Relaxed point defects in AlCuP2Se6 (R3)

Each is one defect in a periodic cell, named by the atoms that it adds and removes. Nearby atoms may have rearranged, and its site needn't be the most stable one. Unless it was free, the lattice is the bulk crystal's, which may come from another functional.

P in place of one Al atom (Al4Cu5P11Se30, charge +1, atomic moments summing to 0.7 μB), loosely relaxed in r2SCAN+rVV10:
50
Lattice="0 -7.2766 -6.709 9.4526 -5.4574 0 -3.1509 -9.0957 6.709" pbc="T T T"
Se 8.452 -14.476 -5.055
Se 8.464 -11.018 -5.057
Se 5.237 -8.964 -5.074
Se 1.981 -7.288 -5.059
Se 5.162 -12.715 -5.04
Se 2.144 -11.004 -5.039
P 3.131 -9.131 -4.489
P 0.002 -7.289 -3.643
Al 3.147 -12.759 -3.508
P 6.295 -14.556 -2.285
P 3.147 -9.104 -2.283
P 0.003 -3.641 -2.312
Cu 3.142 -5.454 -2.151
Cu 3.147 -16.396 -2.129
Cu 0.008 -10.914 -2.122
Cu 6.313 -10.939 -2.125
Se 7.175 -16.502 -1.68
Se 4.163 -14.345 -1.666
Se 1.255 -12.828 -1.685
Se 7.547 -12.836 -1.653
Se 4.03 -11.045 -1.662
Se 7.329 -8.872 -1.687
Se 4.402 -7.358 -1.692
Se 0.879 -5.568 -1.672
Se 1.033 -8.885 -1.647
Se 5.118 -16.448 1.608
Se 2.179 -14.63 1.638
Se 5.284 -12.646 1.645
Se 5.371 -9.152 1.648
Se -1.15 -5.473 1.634
Se -1.004 -12.688 1.656
Se 2.006 -10.913 1.651
Se -1.003 -9.169 1.668
Se 2.13 -7.208 1.65
P 6.328 -18.19 2.193
P 3.151 -12.722 2.165
P -0.002 -7.276 2.178
P 6.284 -7.241 2.218
Al 3.146 -16.358 3.2
Al 0.01 -10.92 3.184
Al 6.314 -10.932 3.192
P 3.146 -12.742 4.372
P -0.004 -7.278 4.385
Cu 6.313 -14.55 4.525
Se 4.034 -14.674 5.011
Se 1.032 -12.513 5.03
Se -1.896 -10.994 5.004
Se 4.409 -11.022 5.016
Se 0.862 -9.214 5.037
Se -2.12 -7.054 5.036

P in place of one Al atom (Al4Cu5P11Se30, charge -1, atomic moments summing to 0.7 μB), loosely relaxed in r2SCAN+rVV10:
50
Lattice="0 -7.2766 -6.709 9.4526 -5.4574 0 -3.1509 -9.0957 6.709" pbc="T T T"
Se 5.094 -12.778 -5.072
Se 5.275 -8.994 -5.061
Se 2.129 -7.208 -5.06
Se 2.14 -10.94 -5.048
Se 8.536 -10.964 -4.939
P 3.164 -9.088 -4.483
P 0.155 -7.21 -3.611
Al 3.137 -12.719 -3.494
P 6.282 -14.516 -2.296
P 3.158 -9.131 -2.275
Cu 6.355 -10.965 -2.153
Cu -0.027 -10.907 -2.222
Cu 3.174 -5.467 -2.167
P 0.07 -3.601 -2.026
Se 0.895 -5.744 -1.8
Se 7.155 -16.479 -1.685
Se 4.167 -14.351 -1.651
Se 1.235 -12.805 -1.721
Se 4.076 -11.083 -1.712
Se 7.267 -8.886 -1.672
Se 4.403 -7.388 -1.654
Se 7.549 -12.869 -1.616
Se 1.103 -8.986 -1.543
Se 8.244 -7.387 1.51
Se 2.012 -11.004 1.608
Se -0.934 -9.144 1.565
Se 2.082 -7.055 1.568
Se 5.155 -16.459 1.728
Se 2.184 -14.665 1.718
Se -1.019 -12.622 1.723
Se -1.181 -5.385 1.656
Se 5.318 -12.781 1.791
Se 5.013 -9.196 1.879
P -0.042 -7.213 2.121
P 3.159 -12.776 2.246
P 6.219 -7.314 2.194
P 6.358 -18.163 2.443
Al 0.002 -10.858 3.209
Al 6.285 -10.925 3.239
Al 3.172 -16.416 3.262
Cu 3.42 -9.065 3.933
Cu 6.221 -14.408 4.305
P 0.033 -7.275 4.325
P 3.119 -12.74 4.457
Se 1.126 -9.131 4.826
Se -1.811 -10.694 4.935
Se -2.076 -7.023 5.047
Se 4.025 -14.66 5.093
Se 0.987 -12.502 5.055
Se 4.363 -11.001 5.068

P in place of one Se atom (Al5Cu5P11Se29, charge +1, atomic moments summing to 1.5 μB), loosely relaxed in r2SCAN+rVV10:
50
Lattice="0 -7.2766 -6.709 9.4526 -5.4574 0 -3.1509 -9.0957 6.709" pbc="T T T"
Se 2.239 -10.929 -5.081
Se 5.232 -12.746 -5.042
Se 5.29 -8.995 -5.033
Se 8.497 -14.589 -4.921
Se 8.367 -11.008 -4.921
P 2.062 -7.146 -4.895
P 3.145 -8.964 -4.509
P 6.296 -14.569 -4.442
Al 3.209 -12.693 -3.468
Al 0.104 -7.26 -3.434
Cu -0.014 -10.972 -3.285
P 3.137 -9.115 -2.325
P 6.304 -14.554 -2.232
P -0.016 -3.683 -2.217
Cu 3.147 -16.368 -2.103
Cu 6.349 -10.927 -2.137
Se 1.136 -12.686 -1.764
Se 0.974 -9.126 -1.762
Se 4.205 -7.251 -1.761
Se 4.073 -11.016 -1.655
Se 7.215 -16.466 -1.643
Se 4.161 -14.315 -1.628
Se 7.585 -12.826 -1.626
Se 7.3 -8.865 -1.597
Se 0.933 -5.55 -1.592
Se 2.23 -14.634 1.649
Se 5.215 -16.41 1.714
Se -1.025 -12.734 1.746
Se 5.308 -12.664 1.711
Se 1.976 -10.907 1.686
Se 5.304 -9.17 1.722
Se -0.997 -9.116 1.709
Se 2.162 -7.153 1.694
Se -1.099 -5.369 1.83
P 3.174 -12.68 2.212
P 6.257 -18.25 2.282
P 0.056 -7.28 2.269
Al 3.17 -16.416 3.247
Cu 0.106 -14.667 3.168
Al -0.002 -10.925 3.277
Al 6.24 -10.898 3.318
P 3.114 -12.758 4.41
P -0.007 -7.27 4.465
Cu 6.294 -14.564 4.628
Se 0.953 -12.759 4.893
Se 4.012 -14.687 5.05
Se -1.91 -11.008 5.073
Se 4.347 -11.02 5.114
Se 0.881 -9.203 5.126
Se -2.14 -7.063 5.094

P in place of one Se atom (Al5Cu5P11Se29, charge -1), loosely relaxed in r2SCAN+rVV10:
50
Lattice="0 -7.2766 -6.709 9.4526 -5.4574 0 -3.1509 -9.0957 6.709" pbc="T T T"
P 1.9 -7.37 -5.115
Se 8.433 -14.451 -5.025
Se 5.155 -12.744 -5.014
Se 2.152 -10.963 -4.957
Se 8.434 -10.993 -4.987
Se 5.261 -8.997 -5.001
P 3.095 -9.002 -4.497
Al 3.173 -12.689 -3.471
Al 0.124 -7.264 -3.495
Al 6.259 -7.35 -3.391
P 6.346 -14.528 -2.277
P 3.195 -9.053 -2.286
P 0.018 -14.554 -2.231
P 0.014 -3.704 -2.246
Cu 3.182 -16.344 -2.061
Cu 0.058 -10.907 -2.096
Cu 6.335 -10.924 -2.017
Se 7.633 -12.813 -1.654
Se 4.345 -7.303 -1.682
Se 0.984 -5.556 -1.682
Se 7.218 -16.474 -1.646
Se -2.112 -14.326 -1.607
Se 4.226 -14.302 -1.624
Se 1.281 -12.827 -1.611
Se 4.043 -11.025 -1.648
Se 1.082 -8.873 -1.597
Se 7.336 -8.866 -1.587
Se 2.256 -14.681 1.672
Se 5.284 -12.651 1.706
Se -1.045 -12.549 1.676
Se 1.954 -10.932 1.685
Se 5.312 -9.17 1.73
Se 2.151 -7.206 1.748
Se -1.128 -5.464 1.722
Se 5.151 -16.377 1.756
Se -0.965 -9.163 1.778
Cu -0.062 -14.658 2.007
P 3.158 -12.688 2.239
P 6.315 -7.266 2.223
P 6.24 -18.208 2.258
P 0.023 -7.264 2.271
Al 6.324 -10.908 3.249
Al 0.044 -10.929 3.341
P 3.11 -12.708 4.446
Cu 6.313 -14.565 4.697
Se 1.018 -12.611 5.036
Se 4.428 -10.991 5.047
Se 4.022 -14.635 5.078
Se -1.905 -11.033 5.087
Se 0.902 -9.224 5.114

P in place of one Se atom (Al5Cu5P11Se29, charge -3), loosely relaxed in r2SCAN+rVV10:
50
Lattice="0 -7.2766 -6.709 9.4526 -5.4574 0 -3.1509 -9.0957 6.709" pbc="T T T"
Se 8.45 -14.342 -5.108
Se 5.119 -12.706 -5.02
Se 8.378 -10.95 -5.001
Se 5.209 -9.004 -4.957
Se 2.05 -10.929 -4.859
P 2.039 -7.178 -4.917
P 3.067 -8.935 -4.41
Al 0.101 -7.191 -3.5
Al 3.158 -12.757 -3.437
Cu 0.426 -10.802 -2.948
P 6.42 -14.558 -2.353
P -0.043 -3.656 -2.284
P 3.175 -9.072 -2.199
Cu 6.3 -10.913 -2.076
Cu 3.293 -16.414 -1.971
Se 7.606 -16.351 -1.897
Se 4.283 -14.328 -1.66
Se 1.247 -12.878 -1.673
Se 7.619 -12.793 -1.713
Se 7.283 -8.844 -1.658
Se 4.799 -18.142 -1.642
Se -2.071 -14.33 -1.614
Se 4.032 -11.053 -1.609
Se 1.079 -8.915 -1.566
Se 4.361 -7.339 -1.611
Se 0.767 -5.556 -1.598
Se -1.188 -12.521 1.491
Se 5.392 -9.141 1.612
Se 5.069 -16.354 1.748
Se 2.314 -14.564 1.663
Se -0.965 -9.209 1.748
Se 2.144 -7.194 1.711
Se -1.126 -5.533 1.709
Se 5.221 -12.585 1.836
Se 1.954 -10.956 1.758
P 6.216 -18.163 2.205
P 6.326 -7.224 2.152
P 0.023 -7.336 2.284
P 3.131 -12.647 2.55
Cu 0.299 -14.979 2.997
Al 3.1 -16.319 3.302
Al -0.032 -11.101 3.273
Al 6.35 -10.832 3.27
P 0.053 -7.408 4.496
Se 0.532 -13.14 4.582
Cu 6.19 -14.48 4.698
P 2.855 -12.605 4.791
Se -1.997 -10.949 5.009
Se 3.897 -14.641 5.085
Se 1.016 -9.367 5.081

P in place of one Se atom (Al5Cu5P11Se29, charge +2, atomic moments summing to 0.8 μB), loosely relaxed in r2SCAN+rVV10:
50
Lattice="0 -7.2766 -6.709 9.4526 -5.4574 0 -3.1509 -9.0957 6.709" pbc="T T T"
Se 2.249 -10.89 -5.109
Se 5.246 -12.743 -5.042
Se 5.322 -9.005 -5.017
Se 8.534 -14.624 -4.876
Se 8.413 -11.057 -4.93
P 2.087 -7.096 -4.804
P 3.19 -8.978 -4.473
P 6.305 -14.569 -4.438
Al 3.204 -12.688 -3.47
Al 0.083 -7.272 -3.351
Cu -0.066 -10.978 -3.245
P 3.111 -9.114 -2.3
P 6.292 -14.556 -2.228
Cu 6.326 -10.925 -2.163
P -0.024 -3.681 -2.206
Cu 3.138 -16.364 -2.125
Se 1.124 -12.675 -1.776
Se 4.152 -7.177 -1.823
Se 0.962 -9.134 -1.721
Se 7.19 -16.478 -1.637
Se 4.146 -14.31 -1.642
Se 7.558 -12.82 -1.61
Se 4.067 -10.995 -1.617
Se 7.287 -8.865 -1.614
Se 0.893 -5.542 -1.535
Se 2.254 -14.651 1.618
Se 5.276 -16.44 1.674
Se 5.307 -12.662 1.692
Se 1.961 -10.906 1.674
Se 5.311 -9.162 1.711
Se -1.017 -9.116 1.702
Se 2.161 -7.129 1.676
Se -0.982 -12.801 1.789
Se -1.098 -5.371 1.813
P 3.172 -12.679 2.176
P 6.269 -18.29 2.287
P 0.053 -7.282 2.256
Al 3.23 -16.406 3.214
Cu 0.112 -14.612 3.239
Al 0 -10.892 3.276
Al 6.24 -10.903 3.3
P 3.119 -12.776 4.374
P -0.015 -7.267 4.451
Cu 6.307 -14.557 4.602
Se 0.93 -12.805 4.847
Se 4.027 -14.698 5.018
Se -1.907 -11.003 5.058
Se 4.32 -11.028 5.095
Se 0.875 -9.194 5.135
Se -2.144 -7.058 5.089

Se in place of one Cu atom (Al5Cu4P10Se31, charge +1), loosely relaxed in r2SCAN+rVV10:
50
Lattice="0 -7.2766 -6.709 9.4526 -5.4574 0 -3.1509 -9.0957 6.709" pbc="T T T"
Se 8.409 -14.514 -5.064
Se 5.167 -12.736 -5.051
Se 5.275 -9.009 -5.098
Se 2.158 -10.971 -5.048
Se 8.496 -11.021 -5.027
Se 1.961 -7.306 -5.038
P 3.164 -9.1 -4.507
Al 3.163 -12.736 -3.525
Al -0.02 -7.388 -3.504
Se 2.857 -4.898 -2.937
P 6.286 -14.58 -2.315
P 3.211 -9.124 -2.301
P 0.007 -3.659 -2.283
Cu 3.162 -16.398 -2.173
Cu 6.305 -10.952 -2.104
Cu -0.001 -10.934 -2.126
Se 7.164 -16.512 -1.672
Se 4.174 -14.358 -1.666
Se 7.568 -12.856 -1.688
Se 1.271 -12.831 -1.674
Se 4.023 -11.096 -1.685
Se 1.069 -8.901 -1.66
Se 7.325 -8.895 -1.674
Se 4.451 -7.468 -1.638
Se 0.77 -5.657 -1.539
Se -1.035 -12.45 1.48
Se 2.218 -14.648 1.648
Se 5.285 -12.658 1.643
Se -1.016 -9.063 1.619
Se 2.136 -7.186 1.65
Se 5.158 -16.409 1.683
Se 2.017 -10.914 1.656
Se 5.274 -9.166 1.678
Se -1.111 -5.38 1.672
P 6.288 -18.212 2.195
P 3.165 -12.731 2.19
P 6.28 -7.279 2.185
P 0.01 -7.199 2.177
Al -0.027 -10.744 3.128
Al 3.118 -16.424 3.216
Al 6.314 -10.91 3.161
P 3.229 -12.778 4.401
P -0.01 -7.245 4.381
Cu 6.318 -14.575 4.61
Se 1.006 -12.482 5.028
Se -1.863 -11.008 5.009
Se 4.412 -11.018 5.042
Se 0.873 -9.194 4.994
Se -2.135 -7.052 5.019
Se 4.041 -14.718 5.055

Se in place of one Cu atom (Al5Cu4P10Se31, charge +3), loosely relaxed in r2SCAN+rVV10:
50
Lattice="0 -7.2766 -6.709 9.4526 -5.4574 0 -3.1509 -9.0957 6.709" pbc="T T T"
Se 2.178 -10.954 -5.064
Se 8.42 -14.528 -4.983
Se 5.166 -12.724 -4.995
Se 8.439 -11.043 -5.007
Se 5.333 -9.003 -5.049
Se 1.943 -7.298 -5.018
P 6.278 -14.542 -4.461
P 3.227 -9.141 -4.484
Al 3.151 -12.753 -3.479
Al -0.116 -7.354 -3.402
P 3.137 -9.111 -2.283
P 0.021 -3.627 -2.274
Cu 3.183 -16.364 -2.202
P 6.288 -14.571 -2.247
Cu -0.022 -10.927 -2.13
Cu 6.304 -10.946 -2.124
Se 1.255 -12.817 -1.663
Se 4.337 -7.297 -1.726
Se 0.987 -5.564 -1.708
Se 7.159 -16.519 -1.631
Se 4.165 -14.324 -1.621
Se 7.542 -12.838 -1.584
Se 4.037 -11.012 -1.613
Se 1.02 -8.893 -1.629
Se 7.365 -8.934 -1.581
Se 5.26 -12.679 1.615
Se 1.957 -10.893 1.623
Se 5.24 -16.387 1.674
Se 2.211 -14.661 1.668
Se -1.009 -12.603 1.668
Se -1.025 -9.136 1.713
Se 5.263 -9.142 1.711
Se 2.13 -7.165 1.651
Se -1.136 -5.442 1.656
P 6.233 -18.25 2.232
P 3.161 -12.634 2.181
P 0.007 -7.243 2.196
Se 0.005 -14.555 3.24
Al 6.323 -10.907 3.192
Al 3.245 -16.452 3.285
Al 0.043 -10.783 3.269
P 3.174 -12.744 4.382
P -0.005 -7.26 4.403
Cu 6.327 -14.555 4.535
Se 4.055 -14.677 5.034
Se 1.013 -12.616 4.965
Se -1.88 -10.986 5.049
Se 4.386 -11.006 5.043
Se -2.127 -7.051 5.046
Se 0.91 -9.189 5.064

Se in place of one Cu atom (Al5Cu4P10Se31, charge -1), loosely relaxed in r2SCAN+rVV10:
50
Lattice="0 -7.2766 -6.709 9.4526 -5.4574 0 -3.1509 -9.0957 6.709" pbc="T T T"
Se 8.426 -14.491 -5.065
Se 5.139 -12.807 -5.065
Se 8.386 -11.036 -5.102
Se 1.992 -7.303 -5.076
Se 2.146 -10.991 -5.024
Se 5.293 -8.987 -4.865
P 3.112 -9.088 -4.464
Al 3.138 -12.787 -3.538
Al -0.012 -7.27 -3.539
P -0.063 -3.71 -2.379
P 6.297 -14.594 -2.325
P 3.143 -9.103 -2.268
Cu 3.156 -16.407 -2.141
Cu 0.025 -10.983 -2.113
Cu 6.277 -10.931 -2.064
Se 0.829 -5.599 -1.761
Se 7.19 -16.527 -1.701
Se 4.171 -14.363 -1.69
Se 1.247 -12.919 -1.716
Se 7.559 -12.841 -1.728
Se 3.986 -11.094 -1.704
Se 1.001 -8.914 -1.68
Se 7.291 -8.867 -1.665
Se 4.299 -7.367 -1.672
Se -1.2 -12.651 1.408
Se 1.98 -10.941 1.548
Se 5.031 -16.404 1.649
Se 2.223 -14.635 1.582
Se 5.275 -12.681 1.624
Se -1.029 -9.174 1.575
Se 5.331 -9.199 1.634
Se 2.127 -7.22 1.603
Se -1.128 -5.482 1.636
P 6.183 -18.217 2.117
P -0.002 -7.308 2.136
P 3.154 -12.718 2.164
P 6.3 -7.314 2.182
Al -0.081 -11.02 3.002
Al 6.309 -10.954 3.145
Al 3.093 -16.287 3.306
Se 0.631 -13.205 4.083
P -0.002 -7.382 4.333
P 2.992 -12.694 4.44
Cu 6.243 -14.601 4.557
Se -1.935 -11.054 4.895
Se 4.485 -11.009 4.891
Se 3.96 -14.644 5.025
Se 0.87 -9.372 4.962
Se -2.122 -7.119 4.965
Se 1.496 -12.173 6.113

Se in place of one Cu atom (Al5Cu4P10Se31, charge -3), loosely relaxed in r2SCAN+rVV10:
50
Lattice="0 -7.2766 -6.709 9.4526 -5.4574 0 -3.1509 -9.0957 6.709" pbc="T T T"
Se 5.121 -12.775 -5.11
Se 8.544 -10.994 -5.099
Se 5.249 -8.962 -5.084
Se 1.863 -7.394 -5.073
Se 8.403 -14.418 -5.049
Se 2.162 -11.029 -5
P 3.132 -9.112 -4.524
Al 3.201 -12.778 -3.502
Al -0.103 -7.289 -3.406
Se 2.281 -4.955 -2.723
P 6.252 -14.561 -2.408
P 0.264 -3.796 -2.403
Cu 0.105 -10.985 -2.283
P 3.183 -9.085 -2.312
Cu 6.301 -10.743 -2.037
Se 7.263 -16.444 -1.832
Se 4.12 -14.446 -1.756
Se 7.431 -8.758 -1.824
Se 1.31 -12.879 -1.652
Se 4.048 -11.07 -1.705
Se 1.045 -8.955 -1.674
Se 4.347 -7.373 -1.7
Se 7.554 -12.645 -1.599
Se 0.176 -5.812 -1.254
Se -1.104 -12.309 1.298
Se 5.39 -9.244 1.472
Se 5.051 -16.389 1.589
Se -0.903 -9.162 1.643
Se 5.331 -12.701 1.736
Se 2.173 -7.208 1.661
Se 2.219 -14.534 1.772
Se 2.106 -10.891 1.755
Se -1.023 -5.42 1.801
P 6.311 -18.12 2.094
P 6.246 -7.326 2.128
P 0.065 -7.288 2.246
P 3.234 -12.682 2.429
Al 6.36 -10.892 3.129
Al 0.036 -10.985 3.193
Al 3.147 -16.342 3.257
P 0.071 -7.362 4.449
Cu 3.167 -9.24 4.463
Cu 6.292 -14.511 4.578
P 3.243 -12.575 4.665
Se 0.929 -12.732 4.842
Se -1.896 -10.947 4.886
Se 4.734 -10.898 4.968
Se 4.037 -14.654 5.067
Se 0.933 -9.32 5.065
Se -2.041 -7.076 5.051

Se in place of one Cu atom (Al5Cu4P10Se31, charge +2, atomic moments summing to 0.7 μB), loosely relaxed in r2SCAN+rVV10:
50
Lattice="0 -7.2766 -6.709 9.4526 -5.4574 0 -3.1509 -9.0957 6.709" pbc="T T T"
Se 2.17 -10.938 -5.063
Se 5.32 -8.983 -5.071
Se 5.17 -12.704 -4.99
Se 8.463 -11.065 -4.992
Se 1.92 -7.266 -4.982
Se 8.427 -14.501 -4.944
P 6.281 -14.525 -4.457
P 3.221 -9.121 -4.491
Al 3.144 -12.738 -3.487
Al -0.125 -7.313 -3.332
P 3.139 -9.086 -2.292
Cu 3.156 -16.374 -2.164
P 6.264 -14.566 -2.248
P -0.026 -3.672 -2.22
Cu -0.032 -10.926 -2.118
Cu 6.29 -10.928 -2.059
Se 4.312 -7.257 -1.773
Se 1.243 -12.818 -1.662
Se 7.148 -16.507 -1.624
Se 4.145 -14.323 -1.637
Se 7.512 -12.842 -1.561
Se 4.016 -11.002 -1.621
Se 1.024 -8.898 -1.624
Se 7.292 -8.863 -1.635
Se 0.756 -5.592 -1.515
Se 2.467 -14.682 1.465
Se 5.349 -12.601 1.625
Se 1.98 -10.929 1.602
Se 5.245 -16.448 1.664
Se -0.992 -12.647 1.674
Se -0.987 -9.15 1.71
Se 5.292 -9.127 1.697
Se 2.145 -7.189 1.678
Se -1.096 -5.42 1.711
P 3.223 -12.68 2.113
P 0.019 -7.25 2.216
P 6.261 -18.281 2.274
Al 3.24 -16.392 3.224
Se -0.008 -14.568 3.183
Al 6.328 -10.881 3.206
Al 0.064 -10.837 3.255
P 3.169 -12.752 4.321
P -0.011 -7.275 4.421
Cu 6.333 -14.57 4.554
Se 1.019 -12.635 4.922
Se 4.048 -14.669 5.004
Se -1.889 -11.018 5.041
Se 4.376 -11.017 5.016
Se 0.883 -9.216 5.074
Se -2.132 -7.058 5.054

Se in place of one Cu atom (Al5Cu4P10Se31, charge -2, atomic moments summing to 0.6 μB), loosely relaxed in r2SCAN+rVV10:
50
Lattice="0 -7.2766 -6.709 9.4526 -5.4574 0 -3.1509 -9.0957 6.709" pbc="T T T"
Se 8.408 -14.449 -5.09
Se 5.117 -12.762 -5.061
Se 8.403 -11.038 -5.126
Se 1.988 -7.316 -5.048
Se 2.003 -10.984 -4.859
Se 5.258 -9.023 -4.838
P 3.084 -9.109 -4.412
Al 3.124 -12.788 -3.502
Al -0.029 -7.256 -3.537
P 6.303 -14.596 -2.35
P -0.08 -3.698 -2.4
Cu 0.1 -10.966 -2.189
P 3.137 -9.078 -2.221
Cu 3.16 -16.462 -2.083
Cu 6.259 -10.918 -2.041
Se 7.259 -16.511 -1.777
Se 0.779 -5.604 -1.765
Se 4.17 -14.392 -1.707
Se 1.246 -12.94 -1.691
Se 7.547 -12.831 -1.737
Se 3.977 -11.078 -1.663
Se 7.278 -8.85 -1.689
Se 4.301 -7.337 -1.658
Se 1 -8.883 -1.63
Se -1.207 -12.62 1.377
Se 2.26 -14.644 1.541
Se 5.346 -12.638 1.487
Se 4.988 -16.425 1.62
Se 1.99 -10.977 1.551
Se -0.983 -9.207 1.607
Se 5.36 -9.184 1.581
Se 2.162 -7.237 1.635
Se -1.079 -5.503 1.613
P 6.187 -18.212 2.093
P 3.237 -12.737 2.127
P 0.034 -7.334 2.165
P 6.282 -7.282 2.16
Al -0.04 -11.064 3.045
Al 6.343 -10.964 3.081
Al 3.07 -16.263 3.293
Se 0.549 -13.21 4.147
P 3.018 -12.621 4.362
P 0.042 -7.442 4.354
Cu 6.218 -14.578 4.583
Se -1.981 -11.039 4.885
Se 4.589 -11.014 4.858
Se -2.101 -7.111 4.917
Se 3.93 -14.601 4.996
Se 0.901 -9.532 5.056
Se 1.301 -12.134 6.174

Se in place of one Al atom (Al4Cu5P10Se31, charge +1), relaxed in r2SCAN+rVV10:
50
Lattice="0 -7.2766 -6.709 9.4526 -5.4574 0 -3.1509 -9.0957 6.709" pbc="T T T"
Se 8.388 -14.615 -5.115
Se 5.153 -12.746 -5.067
Se 2.161 -10.987 -5.056
Se 8.381 -10.897 -5.12
Se 5.282 -8.989 -5.064
Se 2.136 -7.256 -5.112
P 3.171 -9.13 -4.501
Se 0.009 -7.285 -3.656
Al 3.14 -12.758 -3.512
P 6.28 -14.566 -2.291
P 3.16 -9.109 -2.29
P 0.001 -3.623 -2.317
Cu 3.147 -16.396 -2.141
Cu 0.003 -10.92 -2.093
Cu 6.309 -10.93 -2.094
Cu 3.163 -5.457 -2.096
Se 7.167 -16.506 -1.679
Se 4.154 -14.345 -1.669
Se 1.253 -12.834 -1.69
Se 4.026 -11.057 -1.676
Se 7.33 -8.869 -1.678
Se 4.414 -7.37 -1.672
Se 7.507 -12.846 -1.608
Se 1.059 -8.913 -1.602
Se 0.9 -5.527 -1.627
Se 5.132 -16.383 1.626
Se -1.023 -12.683 1.63
Se 2.01 -10.919 1.637
Se 2.131 -7.194 1.634
Se -1.16 -5.484 1.64
Se 2.171 -14.622 1.663
Se 5.284 -12.672 1.651
Se -0.991 -9.173 1.651
Se 5.3 -9.18 1.664
P 6.318 -18.147 2.182
P 3.156 -12.721 2.177
P 0 -7.282 2.171
P 6.25 -7.28 2.204
Al 3.149 -16.355 3.21
Al 0.016 -10.925 3.17
Al 6.305 -10.939 3.191
P 3.149 -12.732 4.385
P 0 -7.284 4.378
Cu 6.302 -14.543 4.565
Se 4.024 -14.67 5.028
Se 1.036 -12.502 5.036
Se -1.89 -10.983 4.991
Se 4.413 -11.012 5.02
Se 0.864 -9.224 5.016
Se -2.116 -7.05 5.032

Se in place of one Al atom (Al4Cu5P10Se31, charge -1), loosely relaxed in r2SCAN+rVV10:
50
Lattice="0 -7.2766 -6.709 9.4526 -5.4574 0 -3.1509 -9.0957 6.709" pbc="T T T"
Se 8.433 -10.772 -5.311
Se 8.361 -14.483 -5.135
Se 2.19 -10.952 -5.067
Se 5.12 -12.759 -5.026
Se 5.478 -9.295 -4.816
P 3.291 -9.084 -4.594
P 6.249 -14.516 -4.413
Se -0.327 -7.173 -3.806
Al 3.13 -12.685 -3.473
P 3.085 -9.108 -2.37
P 0.038 -3.655 -2.303
P 6.237 -14.518 -2.156
Cu 3.165 -5.474 -2.144
Cu 6.306 -10.965 -1.966
Cu -0.02 -10.914 -2.024
Se 4.057 -14.502 -1.8
Se 1.226 -12.829 -1.675
Se 3.977 -11.036 -1.65
Se 0.997 -8.868 -1.685
Se 7.368 -8.893 -1.663
Se 4.381 -7.413 -1.678
Se 0.883 -5.564 -1.693
Se 7.146 -16.505 -1.64
Se 7.253 -12.931 -1.129
Se -0.575 -16.382 1.293
Se 2.105 -7.122 1.609
Se 5.184 -16.284 1.714
Se 2.02 -14.613 1.742
Se 5.282 -12.676 1.717
Se -0.981 -12.607 1.686
Se 2.027 -10.951 1.71
Se -0.973 -9.179 1.673
Se -1.179 -5.472 1.691
Se 5.284 -9.175 1.762
P 6.341 -18.089 2.185
P -0.009 -7.276 2.18
P 3.167 -12.776 2.254
Al 3.108 -16.42 3.194
Al 0.021 -10.877 3.254
Al 6.298 -10.949 3.28
Cu 3.29 -9.215 3.551
P 0.029 -7.315 4.378
P 3.146 -12.736 4.454
Cu 6.29 -14.563 4.59
Se 1.084 -9.184 4.872
Se -1.881 -10.983 5.043
Se 4.338 -10.96 5.013
Se 4.012 -14.688 5.064
Se 1.022 -12.518 5.083
Se -2.097 -7.082 5.06

Se in place of one Al atom (Al4Cu5P10Se31, charge -3), relaxed in r2SCAN+rVV10:
50
Lattice="0 -7.2766 -6.709 9.4526 -5.4574 0 -3.1509 -9.0957 6.709" pbc="T T T"
Se 2.297 -10.994 -5.202
Se 8.649 -10.995 -5.128
Se 5.648 -9.32 -4.978
P 3.48 -9.205 -4.688
Al 3.121 -12.624 -3.468
Se 1.094 -7.85 -3.447
Cu 6.136 -10.845 -2.649
P 2.844 -8.916 -2.539
P 6.233 -14.416 -2.327
P 0.011 -3.645 -2.24
Cu 3.075 -5.427 -1.862
Se 7.423 -12.709 -1.807
Cu -0.093 -10.858 -1.762
Se 3.921 -10.92 -1.822
Se 4.337 -7.385 -1.77
Se 4.103 -14.308 -1.681
Se 1.186 -12.783 -1.688
Se 7.3 -8.909 -1.723
Se 7.059 -16.41 -1.65
Se -2.129 -14.299 -1.621
Se 0.816 -5.378 -1.278
Se 1.03 -8.987 -1.047
Se -0.621 -16.509 1.173
Se 8.145 -7.445 1.472
Se 1.977 -11.053 1.614
Se 4.968 -5.616 1.556
Se 2.099 -14.663 1.734
Se 5.286 -12.712 1.742
Se -0.991 -12.629 1.734
Se -1.099 -9.118 1.679
Se 2.012 -7.048 1.656
Se -1.222 -5.354 1.728
Se 5.254 -16.328 1.796
Se 4.922 -9.215 1.892
P 6.31 -18.253 2.228
P 3.154 -12.801 2.242
P 6.17 -7.36 2.16
P -0.116 -7.21 2.176
Al 3.187 -16.439 3.204
Al -0.044 -10.871 3.201
Al 6.233 -10.884 3.249
Cu 3.378 -9.037 3.937
P 3.127 -12.74 4.448
P -0.023 -7.256 4.365
Cu 6.245 -14.501 4.617
Se 1.064 -9.154 4.795
Se 1.004 -12.462 5.045
Se -1.907 -10.919 5.021
Se 3.976 -14.681 5.113
Se 4.346 -10.991 5.05
